Relaxed structures from a DFT study of the gas-phase ligand exchange NbCl5 + Al(CH3)3 → Nb(CH3)Cl4 + Al(CH3)2Cl

They can include metastable forms and fragments. Learned potentials proposed many of the starting structures.

A free molecule (1 C, 4 Cl, 3 H and 1 Nb atoms, singlet), relaxed in ωB97X-D3(BJ):
9
pbc="F F F"
Nb 0.508 0.565 0.445
C -0.716 -0.836 -0.604
H -0.806 -1.803 -0.097
H -1.706 -0.367 -0.723
H -0.275 -0.961 -1.606
Cl 2.72 0.603 -0.013
Cl 0.008 1.932 -1.345
Cl -0.488 1.96 1.918
Cl 0.755 -1.094 2.025

The products' complex (1 Al, 3 C, 5 Cl, 9 H and 1 Nb atoms, singlet), relaxed in ωB97X-D3(BJ):
19
pbc="F F F"
Nb -2.093 -0.481 0.87
Cl -1.003 1.076 -0.901
Cl -4.136 -0.124 0.001
Cl 0.353 -0.884 1.463
Cl -2.628 -1.989 2.454
Cl -1.827 1.443 2.107
Al 1.083 0.681 -0.064
C 1.689 2.24 0.917
H 2.625 2.027 1.462
H 1.894 3.081 0.233
H 0.943 2.581 1.652
C 2.101 -0.276 -1.414
H 3.049 -0.657 -0.995
H 2.365 0.394 -2.251
H 1.562 -1.136 -1.843
C -1.53 -1.799 -0.735
H -1.837 -2.779 -0.326
H -2.138 -1.565 -1.62
H -0.471 -1.832 -1.011

An intermediate (1 Al, 3 C, 5 Cl, 9 H and 1 Nb atoms, singlet), relaxed in ωB97X-D3(BJ):
19
pbc="F F F"
Nb -1.299 0.17 1.918
Cl -2.237 1.942 2.99
Cl -0.518 2.081 0.399
Cl 0.782 0.237 2.881
Cl -2.08 -1.39 3.371
Cl -2.954 -0.225 0.38
Al 0.445 0.426 -0.746
C -0.474 0.21 -2.447
H -0.269 1.071 -3.106
H -0.133 -0.692 -2.984
H -1.567 0.139 -2.329
C 2.375 0.56 -0.553
H 2.891 -0.322 -0.971
H 2.686 0.664 0.499
H 2.756 1.442 -1.097
C -0.153 -1.257 0.467
H 0.924 -1.48 0.543
H -0.592 -1.911 1.245
H -0.582 -1.665 -0.462
